Relaxed point defects in BaCdAl4O8 (P-31m)

Each is one defect in a periodic cell, named by the atoms that it adds and removes. Nearby atoms may have rearranged, and its site needn't be the most stable one. Unless it was free, the lattice is the bulk crystal's, which may come from another functional.

O in place of one Ba atom (Al32Ba7Cd8O65, charge -3, atomic moments summing to 0.8 μB), loosely relaxed in r2SCAN:
112
Lattice="-5.2252 -9.0504 0 -10.4505 0 0 0 0 -14.7909" pbc="T T T"
Ba -7.833 -4.565 -14.764
Ba -5.262 -0.016 -14.765
O -7.876 -7.456 -14.75
O -7.745 -1.497 -14.745
O -4.584 -7.941 -13.839
Al -13.283 -7.643 -13.162
Al -5.2 -6.272 -13.174
Al -10.539 -6.073 -13.073
Al -5.213 -3.114 -13.074
Al -10.462 -3.02 -13.076
Al -2.609 -1.521 -13.077
Al -7.879 -7.555 -13.004
Al -7.825 -1.552 -12.999
O -11.469 -7.495 -12.611
O -5.981 -4.629 -12.613
O -11.238 -4.536 -12.563
O -8.771 -2.976 -12.554
O -3.532 -2.952 -12.564
O -3.415 -0.034 -12.555
O -8.873 -6.17 -12.507
O -3.505 -6.07 -12.547
O -6.129 -1.721 -12.504
O -0.973 -1.687 -12.468
O -6.341 -7.302 -12.226
O -8.37 -0.096 -12.212
Cd -10.447 -0.001 -11.287
Cd -10.559 -9.046 -11.182
Cd -7.778 -4.617 -11.183
Cd -2.63 -4.556 -11.16
O -9.675 -4.536 -9.65
O -4.314 -1.598 -9.652
O -14.759 -7.465 -9.635
O -9.534 -7.477 -9.646
O -12.138 -6.133 -9.637
O -6.944 -6.099 -9.575
O -4.466 -4.53 -9.636
O -12.159 -2.962 -9.631
O -6.932 -2.946 -9.645
O -9.543 -1.599 -9.638
O -7.031 -0.014 -9.57
O -1.837 -0.015 -9.638
Al -13.067 -7.555 -9.164
Al -7.839 -7.56 -9.165
Al -10.444 -6.045 -9.169
Al -5.233 -6.044 -9.165
Al -10.456 -3.027 -9.175
Al -5.237 -3.017 -9.169
Al -7.852 -1.519 -9.164
Al -2.617 -1.52 -9.175
O -7.843 -7.567 -7.401
O -13.067 -7.543 -7.402
O -10.443 -6.047 -7.409
O -5.226 -6.04 -7.403
Ba -7.844 -4.532 -7.419
Ba -2.619 -4.537 -7.422
O -10.459 -3.031 -7.412
O -5.238 -3.015 -7.409
O -7.858 -1.529 -7.4
O -2.621 -1.524 -7.413
Ba -5.226 -0.009 -7.418
Ba -0.004 -0.008 -7.425
Al -10.452 -6.044 -5.655
Al -10.456 -3.02 -5.658
Al -5.233 -3.023 -5.655
Al -2.612 -1.515 -5.659
Al -7.835 -7.553 -5.645
Al -13.07 -7.548 -5.649
Al -5.227 -6.043 -5.649
Al -7.849 -1.512 -5.644
O -11.372 -7.468 -5.169
O -6.144 -7.466 -5.161
O -8.761 -6.13 -5.163
O -3.528 -6.109 -5.188
O -11.225 -4.533 -5.18
O -6.007 -4.532 -5.171
O -8.762 -2.947 -5.176
O -3.538 -2.937 -5.18
O -6.154 -1.602 -5.162
O -0.923 -1.598 -5.168
O -8.618 -0.003 -5.161
O -3.396 -0.01 -5.178
Cd -7.846 -4.51 -3.662
Cd -2.611 -4.523 -3.682
Cd -5.209 0.001 -3.662
Cd -0.002 -0.003 -3.562
O -4.249 -7.356 -2.381
O -12.104 -6.136 -2.351
O -4.489 -4.497 -2.358
O -6.919 -6.146 -2.281
O -9.696 -4.524 -2.29
O -1.684 -2.918 -2.27
O -9.493 -1.659 -2.326
O -4.295 -1.607 -2.292
O -7.089 -0.013 -2.277
O -1.917 0 -2.328
O -9.508 -7.459 -2.237
O -6.933 -2.912 -2.234
Al -13.061 -7.535 -1.793
Al -10.443 -6.036 -1.766
Al -5.222 -6.024 -1.797
Al -5.232 -3.01 -1.766
Al -7.806 -7.563 -1.696
Al -10.449 -3 -1.741
Al -7.873 -1.49 -1.692
Al -2.599 -1.499 -1.742
O -12.846 -7.417 -0.083
O -5.231 -5.767 -0.089
O -10.426 -6.008 -0.028
Ba -13.078 -4.554 0.001
O -10.445 -3.126 -0.017
O -5.214 -2.973 -0.029
O -2.708 -1.56 -0.018

O in place of one Cd atom (Al32Ba8Cd7O65, charge -2), loosely relaxed in r2SCAN:
112
Lattice="-5.2252 -9.0504 0 -10.4505 0 0 0 0 -14.7909" pbc="T T T"
Ba -2.611 -4.482 -14.761
O -2.666 -1.438 -14.75
Ba -5.202 -8.98 -14.676
Al -7.873 -7.501 -13.075
Al -10.339 -3.141 -13.075
Al -5.217 -3.002 -13.056
Al -7.826 -1.506 -13.053
Al -13.075 -7.534 -13.041
Al -10.461 -6.054 -13.049
Al -5.225 -6.017 -13.05
O -11.296 -1.701 -12.862
Al -2.662 -1.417 -12.941
O -8.796 -8.953 -12.666
O -6.207 -7.374 -12.672
O -8.553 -0.003 -12.651
O -8.777 -6.071 -12.562
O -3.523 -6.08 -12.574
O -5.982 -4.5 -12.556
O -8.68 -2.985 -12.57
O -3.536 -2.92 -12.558
O -6.133 -1.593 -12.558
O -11.389 -7.442 -12.538
O -11.211 -4.549 -12.53
O -1.465 -1.15 -11.565
Cd -10.469 -9.042 -11.085
Cd -7.806 -4.541 -11.078
Cd -2.625 -4.524 -11.076
O -4.293 -1.625 -9.656
O -9.541 -7.452 -9.625
O -12.126 -6.13 -9.638
O -6.931 -6.095 -9.605
O -9.663 -4.557 -9.626
O -4.459 -4.527 -9.635
O -6.892 -2.942 -9.63
O -7.028 -0.014 -9.608
O -7.152 -9.047 -9.47
O -14.713 -7.405 -9.545
O -12.161 -3.05 -9.53
O -9.488 -1.689 -9.541
Al -2.591 -1.549 -9.165
Al -13.051 -7.552 -9.141
Al -7.849 -7.528 -9.119
Al -10.453 -6.04 -9.124
Al -5.223 -6.042 -9.139
Al -10.441 -3.053 -9.117
Al -5.212 -3.024 -9.132
Al -7.827 -1.523 -9.139
Ba -10.45 -0.016 -7.587
O -12.996 -7.556 -7.375
O -7.876 -7.453 -7.358
O -10.461 -6.032 -7.367
O -5.25 -5.994 -7.373
Ba -13.061 -4.54 -7.4
Ba -7.834 -4.522 -7.399
O -10.442 -3.08 -7.353
O -5.214 -3.018 -7.375
O -2.632 -1.586 -7.378
O -7.766 -1.511 -7.373
Ba -5.196 -0.014 -7.415
Al -13.054 -7.553 -5.635
Al -7.834 -7.532 -5.624
Al -10.448 -6.035 -5.619
Al -5.224 -6.04 -5.633
Al -10.443 -3.02 -5.619
Al -5.217 -3.018 -5.626
Al -7.824 -1.503 -5.633
Al -2.601 -1.52 -5.64
O -11.366 -7.454 -5.117
O -6.148 -7.449 -5.123
O -13.982 -6.134 -5.14
O -8.764 -6.122 -5.104
O -11.208 -4.528 -5.101
O -5.981 -4.525 -5.123
O -8.75 -2.918 -5.126
O -3.533 -2.928 -5.112
O -11.37 -1.609 -5.123
O -6.136 -1.601 -5.117
O -8.594 -0.004 -5.128
O -3.367 -0.004 -5.149
Cd -10.44 -9.049 -3.698
Cd -7.83 -4.516 -3.703
Cd -2.603 -4.509 -3.69
Cd 0.001 0.001 -3.704
O -12.306 -9.038 -2.259
O -7.066 -9.033 -2.251
O -9.526 -7.432 -2.29
O -4.295 -7.434 -2.273
O -12.137 -6.107 -2.273
O -6.896 -6.11 -2.275
O -9.679 -4.523 -2.275
O -4.448 -4.502 -2.282
O -6.898 -2.911 -2.284
O -9.524 -1.597 -2.265
O -1.689 -2.902 -2.203
O -4.289 -1.576 -2.25
Al -13.062 -7.521 -1.763
Al -7.837 -7.522 -1.781
Al -10.451 -6.024 -1.765
Al -5.206 -6.013 -1.775
Al -10.436 -3.013 -1.762
Al -5.213 -2.998 -1.772
Al -7.837 -1.505 -1.767
Al -2.607 -1.473 -1.703
Ba -10.472 -9.037 -0.001
O -13.055 -7.486 -0.02
O -7.888 -7.471 -0.047
O -10.473 -6.038 -0.014
O -5.183 -5.968 -0.03
Ba -7.786 -4.538 -0.011
O -10.384 -3.097 -0.023
O -5.218 -3.013 -0.023
O -7.811 -1.56 -0.027

O in place of one Cd atom (Al32Ba8Cd7O65, charge -1, atomic moments summing to 0.9 μB), loosely relaxed in r2SCAN:
112
Lattice="-5.2252 -9.0504 0 -10.4505 0 0 0 0 -14.7909" pbc="T T T"
O -2.636 -1.475 -14.783
Ba -15.617 -8.95 -14.736
Al -7.849 -7.502 -13.069
Al -10.329 -3.118 -13.089
Al -5.218 -3.022 -13.051
Al -7.803 -1.496 -13.064
Al -13.06 -7.536 -13.047
Al -10.452 -6.026 -13.043
Al -5.223 -6.037 -13.042
Al -2.724 -1.467 -13.044
O -6.182 -7.416 -12.659
O -11.365 -1.641 -12.73
O -8.546 -0.002 -12.662
O -8.676 -8.999 -12.597
O -8.766 -6.079 -12.562
O -3.513 -6.084 -12.587
O -5.982 -4.517 -12.553
O -8.691 -2.956 -12.573
O -6.109 -1.59 -12.568
O -11.367 -7.431 -12.55
O -11.21 -4.507 -12.534
O -3.526 -2.936 -12.548
O -1.33 -1.417 -11.391
Cd -10.471 -9.041 -11.075
Cd -2.647 -4.578 -11.06
Cd -7.813 -4.537 -11.067
O -9.539 -7.454 -9.64
O -14.713 -7.392 -9.566
O -12.126 -6.127 -9.643
O -6.932 -6.103 -9.617
O -9.684 -4.548 -9.636
O -4.462 -4.518 -9.636
O -1.719 -2.977 -9.578
O -6.902 -2.942 -9.638
O -9.491 -1.682 -9.559
O -4.317 -1.614 -9.636
O -7.032 -0.009 -9.616
O -1.924 -0.019 -9.533
Al -13.059 -7.55 -9.146
Al -7.845 -7.539 -9.141
Al -10.45 -6.042 -9.129
Al -5.226 -6.038 -9.143
Al -10.44 -3.039 -9.116
Al -5.228 -3.024 -9.124
Al -7.832 -1.519 -9.146
Al -2.643 -1.525 -9.097
Ba -15.654 -9.049 -7.568
O -13.007 -7.546 -7.38
O -7.862 -7.503 -7.379
O -10.454 -6.037 -7.374
O -5.258 -5.995 -7.378
Ba -13.079 -4.566 -7.38
Ba -7.836 -4.518 -7.398
O -10.48 -3.067 -7.362
O -5.217 -3.022 -7.372
O -2.648 -1.56 -7.354
O -7.786 -1.512 -7.38
Ba -5.233 -0.001 -7.394
Al -13.061 -7.551 -5.639
Al -7.833 -7.538 -5.638
Al -10.45 -6.036 -5.624
Al -5.229 -6.038 -5.637
Al -10.453 -3.017 -5.623
Al -5.226 -3.019 -5.623
Al -7.834 -1.503 -5.639
Al -2.612 -1.514 -5.615
O -8.599 -9.047 -5.131
O -6.15 -7.45 -5.132
O -11.374 -7.45 -5.118
O -13.987 -6.131 -5.141
O -8.761 -6.123 -5.122
O -11.21 -4.529 -5.107
O -5.988 -4.527 -5.119
O -8.76 -2.921 -5.134
O -3.542 -2.927 -5.103
O -6.146 -1.6 -5.121
O -0.928 -1.607 -5.116
O -8.599 -0.002 -5.131
Cd -10.448 -9.041 -3.708
Cd -5.221 -9.04 -3.722
Cd -13.058 -4.518 -3.705
Cd -7.834 -4.517 -3.711
O -12.288 -9.036 -2.257
O -14.742 -7.438 -2.263
O -9.533 -7.422 -2.274
O -12.132 -6.098 -2.27
O -6.903 -6.109 -2.261
O -4.441 -4.507 -2.268
O -6.894 -2.918 -2.278
O -9.516 -1.575 -2.264
O -7.06 -9.031 -2.248
O -9.668 -4.495 -2.242
O -1.687 -2.907 -2.226
O -4.293 -1.571 -2.247
Al -13.051 -7.52 -1.775
Al -7.842 -7.525 -1.775
Al -10.446 -6.003 -1.762
Al -5.209 -6.017 -1.775
Al -10.439 -2.983 -1.764
Al -5.208 -2.999 -1.77
Al -7.825 -1.505 -1.776
Al -2.604 -1.48 -1.741
Ba -10.483 -9.015 -0.017
O -13.036 -7.489 -0.027
O -7.901 -7.506 -0.035
O -10.466 -5.982 -0.007
O -5.195 -5.994 -0.025
Ba -7.771 -4.541 -0.023
Ba -2.619 -4.522 -0.001
O -10.437 -2.973 -0.008
O -5.199 -3.018 -0.016
O -7.797 -1.559 -0.034

O in place of one Al atom (Al31Ba8Cd8O65, charge +1), loosely relaxed in r2SCAN:
112
Lattice="-5.2252 -9.0504 0 -10.4505 0 0 0 0 -14.7909" pbc="T T T"
Ba -5.24 -9.044 -14.777
O -10.487 -6.08 -14.788
Ba -13.066 -4.539 -14.779
Ba -7.827 -4.528 -14.784
O -10.452 -3.018 -14.764
O -7.785 -1.519 -14.788
O -2.638 -1.457 -14.787
O -5.22 -6.036 -14.354
Al -13.081 -7.561 -13.057
Al -7.845 -7.519 -13.056
O -5.22 -6.035 -13.113
Al -5.199 -3.026 -13.058
Al -10.47 -6.049 -13.035
Al -10.452 -3.019 -13.013
Al -7.817 -1.521 -13.034
Al -2.616 -1.487 -13.034
O -8.638 -9.023 -12.581
O -11.383 -7.494 -12.583
O -8.775 -6.119 -12.557
O -3.523 -2.92 -12.558
O -6.107 -1.589 -12.587
O -8.602 -0.016 -12.56
O -6.179 -7.672 -12.504
O -13.794 -6.044 -12.504
O -11.211 -4.534 -12.533
O -6.16 -4.396 -12.506
O -8.761 -2.919 -12.533
O -0.934 -1.605 -12.531
Cd -7.872 -4.536 -11.066
Cd -2.602 -4.489 -11.068
Cd -10.424 -0.027 -11.066
Cd -5.224 -0.001 -11.084
O -12.284 -9.036 -9.617
O -14.746 -7.465 -9.632
O -9.517 -7.468 -9.61
O -12.135 -6.117 -9.618
O -6.927 -6.12 -9.632
O -9.686 -4.532 -9.64
O -4.445 -4.514 -9.632
O -6.919 -2.928 -9.617
O -1.692 -2.919 -9.638
O -9.517 -1.598 -9.642
O -4.318 -1.597 -9.617
O -1.839 -0.005 -9.612
Al -5.223 -6.033 -9.201
Al -10.448 -3.016 -9.163
Al -13.062 -7.53 -9.12
Al -7.823 -7.546 -9.114
Al -10.445 -6.045 -9.136
Al -5.232 -3.024 -9.119
Al -7.827 -1.499 -9.138
Al -2.624 -1.505 -9.135
Ba -10.449 -9.048 -7.389
O -13.09 -7.497 -7.355
O -10.436 -6.048 -7.383
O -5.223 -6.035 -7.435
Ba -13.052 -4.509 -7.416
Ba -7.851 -4.519 -7.42
O -5.243 -3.066 -7.355
O -10.447 -3.014 -7.412
O -7.829 -1.487 -7.385
O -2.638 -1.51 -7.383
Ba -10.439 -0.014 -7.419
O -7.773 -7.532 -7.349
Al -5.222 -6.027 -5.727
Al -10.449 -3.013 -5.673
Al -13.081 -7.537 -5.602
Al -7.821 -7.52 -5.594
Al -10.45 -6.044 -5.638
Al -5.214 -3.032 -5.601
Al -7.825 -1.5 -5.64
Al -2.622 -1.497 -5.637
O -11.205 -4.52 -5.159
O -8.766 -2.914 -5.158
O -0.925 -1.604 -5.161
O -8.587 -9.035 -5.115
O -11.387 -7.444 -5.117
O -8.765 -6.107 -5.129
O -3.521 -2.923 -5.126
O -6.144 -1.612 -5.119
O -8.611 -0.008 -5.13
O -6.134 -7.365 -5.018
O -3.601 -6.148 -5.036
O -5.932 -4.566 -5.034
Cd -12.951 -4.452 -3.702
Cd -7.958 -4.462 -3.699
Cd -10.441 -0.136 -3.7
Cd -5.225 0 -3.682
Al -5.231 -6.04 -2.828
O -4.328 -7.447 -2.379
O -6.9 -6.107 -2.378
O -4.455 -4.556 -2.382
O -7.062 -9.047 -2.251
O -12.149 -6.119 -2.253
O -6.915 -2.939 -2.252
O -12.31 -9.027 -2.227
O -9.501 -7.459 -2.228
O -9.711 -4.533 -2.226
O -1.684 -2.903 -2.224
O -9.511 -1.621 -2.226
O -4.319 -1.624 -2.229
Al -13.112 -7.516 -1.78
Al -7.792 -7.515 -1.778
Al -5.223 -3.076 -1.782
Al -10.458 -6.055 -1.745
Al -10.452 -3.02 -1.714
Al -7.819 -1.509 -1.745
Al -2.626 -1.492 -1.744
O -13.239 -7.491 -0.024
O -7.703 -7.416 -0.023
O -5.181 -3.198 -0.026
Ba -5.222 0 -0.006

O in place of one Al atom (Al31Ba8Cd8O65, charge -1), loosely relaxed in r2SCAN:
112
Lattice="-5.2252 -9.0504 0 -10.4505 0 0 0 0 -14.7909" pbc="T T T"
O -7.856 -7.497 -14.784
O -10.476 -6.049 -14.782
Ba -13.024 -4.466 -14.766
O -10.46 -3.049 -14.773
O -2.609 -1.497 -14.786
Ba -5.209 -0.005 -14.775
Ba -5.26 -9.006 -14.659
Ba -7.814 -4.575 -14.693
O -4.818 -5.601 -13.55
Al -13.054 -7.583 -13.097
Al -5.261 -3.03 -13.075
Al -7.814 -7.588 -13.008
Al -10.455 -6.065 -13.023
Al -10.464 -3.037 -13.012
Al -7.824 -1.529 -13.041
Al -2.65 -1.506 -13.02
O -13.753 -6.017 -12.694
O -6.198 -7.84 -12.559
O -6.301 -4.317 -12.606
O -6.118 -1.538 -12.599
O -3.501 -0.025 -12.587
O -11.386 -7.477 -12.543
O -8.778 -6.181 -12.514
O -11.194 -4.556 -12.509
O -8.799 -2.891 -12.508
O -3.576 -2.938 -12.548
O -0.994 -1.698 -12.49
O -8.574 -0.014 -12.545
Cd -7.845 -4.557 -11.105
Cd -2.622 -4.49 -11.112
Cd -5.241 -0.012 -11.106
Cd -0.016 0 -11.103
O -12.286 -9.044 -9.623
O -14.741 -7.451 -9.618
O -9.538 -7.458 -9.616
O -12.143 -6.106 -9.635
O -6.929 -6.121 -9.602
O -9.677 -4.518 -9.629
O -4.457 -4.52 -9.638
O -6.929 -2.922 -9.608
O -1.702 -2.937 -9.61
O -9.54 -1.576 -9.627
O -4.312 -1.598 -9.617
O -1.856 -0.01 -9.575
Al -5.227 -6.035 -9.166
Al -10.451 -3.008 -9.15
Al -13.055 -7.533 -9.141
Al -7.846 -7.545 -9.127
Al -10.451 -6.026 -9.145
Al -5.236 -3.019 -9.141
Al -7.846 -1.497 -9.14
Al -2.624 -1.516 -9.119
Ba -10.449 -9.047 -7.4
Ba -5.228 -9.038 -7.405
O -13.043 -7.528 -7.384
O -7.848 -7.535 -7.368
O -10.446 -6.021 -7.388
O -5.222 -6.032 -7.398
Ba -7.835 -4.522 -7.403
Ba -2.616 -4.523 -7.405
O -10.444 -3.003 -7.393
O -5.227 -3.03 -7.382
O -7.845 -1.487 -7.384
O -2.633 -1.528 -7.366
Al -13.058 -7.531 -5.633
Al -7.834 -7.535 -5.621
Al -10.442 -6.025 -5.638
Al -5.223 -6.029 -5.646
Al -10.444 -3.005 -5.645
Al -5.226 -3.017 -5.63
Al -7.835 -1.495 -5.634
Al -2.616 -1.508 -5.62
O -6.141 -1.588 -5.15
O -13.83 -9.038 -5.139
O -8.6 -9.045 -5.128
O -11.367 -7.441 -5.138
O -6.142 -7.444 -5.129
O -8.755 -6.111 -5.128
O -3.531 -6.109 -5.146
O -11.21 -4.514 -5.15
O -5.996 -4.526 -5.135
O -8.756 -2.918 -5.146
O -3.537 -2.928 -5.126
O -0.921 -1.592 -5.141
Cd -10.438 -9.036 -3.687
Cd -13.014 -4.509 -3.695
Cd -7.852 -4.506 -3.677
Cd -10.446 -0.022 -3.675
O -14.726 -7.438 -2.303
O -9.499 -7.424 -2.266
O -12.129 -6.134 -2.263
O -9.692 -4.522 -2.251
O -4.424 -4.493 -2.292
O -12.121 -2.899 -2.255
O -6.894 -2.923 -2.288
O -9.513 -1.611 -2.262
O -4.279 -1.577 -2.269
O -7.064 -0.023 -2.286
O -7.059 -9.025 -2.247
O -6.868 -6.1 -2.202
Al -5.159 -6.005 -1.868
Al -13.044 -7.565 -1.781
Al -5.21 -2.993 -1.782
Al -7.82 -7.522 -1.729
Al -10.445 -6.031 -1.738
Al -10.437 -3.008 -1.729
Al -7.832 -1.523 -1.749
Al -2.595 -1.484 -1.744
O -13.055 -7.632 -0.047
O -5.061 -6.214 -0.025
O -5.182 -3.033 -0.047
O -7.823 -1.569 -0.007

O in place of one Al atom (Al31Ba8Cd8O65, charge -3), loosely relaxed in r2SCAN:
112
Lattice="-5.2252 -9.0504 0 -10.4505 0 0 0 0 -14.7909" pbc="T T T"
Ba -2.852 -4.641 -14.76
Ba -7.532 -4.726 -14.662
Ba -5.225 -8.628 -14.623
Al -10.456 -6.05 -13.092
Al -10.489 -3.034 -13.074
Al -7.847 -1.563 -13.075
Al -13.053 -7.567 -13.02
Al -7.893 -7.614 -13.018
Al -5.275 -3.021 -13.047
Al -2.641 -1.52 -13.047
O -3.846 -6.261 -12.943
O -11.304 -7.53 -12.673
O -11.233 -4.563 -12.571
O -3.576 -2.945 -12.55
O -6.141 -1.53 -12.597
O -8.581 -0.053 -12.571
O -3.533 -0.063 -12.598
O -6.306 -7.805 -12.479
O -8.803 -6.182 -12.526
O -6.242 -4.31 -12.531
O -8.834 -2.901 -12.516
O -1.01 -1.715 -12.454
O -13.503 -6.442 -11.62
Cd -10.498 -9.039 -11.143
Cd -5.219 -9.03 -11.139
Cd -7.835 -4.537 -11.149
Cd -2.585 -4.386 -11.104
O -12.31 -9.008 -9.642
O -7.091 -9.042 -9.582
O -9.548 -7.445 -9.612
O -6.955 -6.088 -9.589
O -9.677 -4.5 -9.625
O -4.465 -4.497 -9.595
O -6.936 -2.888 -9.595
O -1.703 -2.907 -9.592
O -9.547 -1.558 -9.624
O -4.32 -1.574 -9.621
O -4.377 -7.504 -9.489
O -12.13 -6.065 -9.504
Al -13.096 -7.493 -9.171
Al -5.248 -6.015 -9.168
Al -10.449 -2.99 -9.153
Al -7.855 -1.465 -9.151
Al -7.85 -7.528 -9.14
Al -10.437 -6.007 -9.115
Al -5.246 -2.994 -9.14
Al -2.634 -1.487 -9.123
Ba -10.476 -9.016 -7.411
Ba -5.238 -9.018 -7.405
O -13.05 -7.528 -7.39
O -7.853 -7.53 -7.378
O -10.388 -6.003 -7.364
O -5.254 -5.973 -7.397
Ba -7.831 -4.504 -7.412
Ba -2.634 -4.515 -7.404
O -10.45 -2.987 -7.397
O -5.236 -2.973 -7.381
O -7.847 -1.463 -7.394
O -2.638 -1.502 -7.372
Al -5.236 -6.006 -5.654
Al -13.074 -7.516 -5.644
Al -7.836 -7.521 -5.629
Al -10.441 -6.016 -5.623
Al -10.455 -2.995 -5.649
Al -5.236 -2.997 -5.632
Al -7.845 -1.478 -5.646
Al -2.628 -1.491 -5.627
O -13.841 -9.026 -5.159
O -11.38 -7.43 -5.15
O -6.136 -7.445 -5.175
O -3.537 -6.08 -5.186
O -11.22 -4.504 -5.161
O -6.021 -4.503 -5.167
O -8.764 -2.904 -5.169
O -6.155 -1.569 -5.154
O -8.612 -9.028 -5.141
O -8.756 -6.106 -5.132
O -3.547 -2.908 -5.145
O -0.935 -1.587 -5.148
Cd -10.452 -9.044 -3.674
Cd -13.022 -4.498 -3.681
Cd -7.871 -4.494 -3.665
Cd -10.453 -0.032 -3.658
O -14.675 -7.431 -2.468
O -4.491 -4.472 -2.474
O -6.927 -6.193 -2.45
O -7.081 -9.048 -2.27
O -9.537 -7.434 -2.295
O -12.132 -6.143 -2.296
O -9.722 -4.511 -2.31
O -6.895 -2.922 -2.303
O -1.681 -2.904 -2.284
O -9.515 -1.632 -2.302
O -4.275 -1.589 -2.286
O -7.079 -0.04 -2.305
Al -5.212 -6.029 -2.014
Al -13.048 -7.568 -1.796
Al -7.85 -7.542 -1.78
Al -10.452 -6.012 -1.762
Al -5.211 -3.007 -1.799
Al -7.851 -1.54 -1.754
Al -10.454 -3.01 -1.722
Al -2.591 -1.505 -1.727
O -5.195 -6.01 -0.319
O -13.003 -7.631 -0.049
O -7.888 -7.524 -0.024
O -10.454 -6.033 -0.039
O -10.488 -3.01 -0.009
O -5.169 -3.007 -0.047
O -7.784 -1.581 -0.029
O -2.64 -1.49 0.001
Ba -5.255 -0.021 -0.003

O in place of one Al atom (Al31Ba8Cd8O65, charge -5), loosely relaxed in r2SCAN:
112
Lattice="-5.2252 -9.0504 0 -10.4505 0 0 0 0 -14.7909" pbc="T T T"
Ba -5.241 -0.048 -14.758
O -10.374 -3.04 -14.736
Ba -5.163 -8.738 -14.598
Ba -2.945 -4.716 -14.622
Al -7.804 -7.555 -13.062
Al -10.428 -5.999 -13.069
O -7.017 -3.504 -13.116
Al -2.652 -1.466 -13.139
Al -12.979 -7.576 -13.014
Al -10.512 -2.979 -12.981
Al -7.762 -1.748 -13.016
Al -5.327 -2.991 -12.852
O -3.501 -2.904 -12.704
O -8.688 -9.033 -12.643
O -11.257 -7.472 -12.598
O -8.724 -6.112 -12.594
O -1.032 -1.585 -12.564
O -6.028 -1.326 -12.611
O -8.477 -0.054 -12.56
O -6.212 -7.71 -12.491
O -13.729 -6.129 -12.523
O -11.199 -4.529 -12.527
O -9.061 -2.616 -12.124
Cd -2.848 -4.534 -11.17
Cd -7.678 -4.431 -11.23
O -5.37 -3.755 -11.226
Cd -10.358 -0.054 -11.21
Cd -10.413 -9.027 -11.124
O -14.729 -7.562 -9.571
O -9.493 -7.483 -9.636
O -12.094 -6.173 -9.609
O -6.873 -6.146 -9.593
O -9.633 -4.558 -9.617
O -12.124 -2.98 -9.64
O -4.286 -1.636 -9.645
O -7.04 -0.031 -9.577
O -1.834 -0.047 -9.603
Al -5.235 -3.18 -9.533
O -7.035 -2.96 -9.455
O -9.58 -1.547 -9.51
O -4.228 -4.689 -9.284
Al -7.8 -7.575 -9.162
Al -10.415 -6.058 -9.158
Al -10.427 -3.054 -9.18
Al -2.602 -1.564 -9.174
Al -13.033 -7.562 -9.128
Al -5.178 -6.13 -9.106
Al -7.875 -1.504 -9.091
Ba -7.768 -4.548 -7.467
O -5.245 -3.042 -7.475
Ba -5.204 -0.148 -7.477
O -7.852 -7.602 -7.396
O -13.042 -7.545 -7.366
O -10.416 -6.077 -7.395
Ba -13.016 -4.541 -7.398
O -10.436 -3.089 -7.398
O -2.583 -1.556 -7.404
Ba -10.459 -0.037 -7.414
O -5.29 -6.218 -7.348
O -7.884 -1.437 -7.335
Al -7.829 -7.592 -5.651
Al -10.422 -6.09 -5.658
Al -10.428 -3.073 -5.656
Al -5.216 -3.074 -5.739
Al -2.605 -1.558 -5.661
Al -13.049 -7.568 -5.626
Al -5.23 -6.104 -5.624
Al -7.824 -1.523 -5.61
O -8.742 -6.172 -5.153
O -5.993 -4.571 -5.197
O -3.53 -2.975 -5.19
O -11.368 -1.666 -5.159
O -6.126 -1.656 -5.165
O -3.379 -0.054 -5.171
O -11.353 -7.497 -5.147
O -6.147 -7.53 -5.13
O -13.982 -6.151 -5.143
O -11.173 -4.581 -5.131
O -8.746 -2.953 -5.148
O -8.58 -0.019 -5.098
Cd -13.03 -4.532 -3.67
Cd -7.845 -4.531 -3.702
Cd -10.434 -0.081 -3.659
Cd -5.221 -0.051 -3.684
O -6.906 -6.246 -2.515
O -4.507 -4.518 -2.46
O -14.679 -7.473 -2.425
O -1.873 -0.038 -2.378
O -9.529 -7.454 -2.315
O -12.128 -6.18 -2.315
O -9.715 -4.54 -2.29
O -12.115 -2.951 -2.254
O -6.899 -2.941 -2.275
O -9.515 -1.67 -2.283
O -4.275 -1.643 -2.334
O -7.075 -0.058 -2.292
Al -5.218 -6.071 -1.971
Al -13.043 -7.588 -1.777
Al -7.833 -7.592 -1.826
Al -10.463 -6.049 -1.763
Al -5.202 -3.043 -1.75
Al -2.595 -1.533 -1.785
Al -10.448 -3.042 -1.666
Al -7.851 -1.551 -1.709
O -5.266 -6.045 -0.282
Ba -7.717 -4.789 -0.167
O -7.843 -7.543 -0.078
O -2.581 -1.382 -0.083
O -13.02 -7.583 -0.035
O -10.446 -6.056 -0.037
O -5.089 -2.997 -0.022
O -7.854 -1.485 0.001
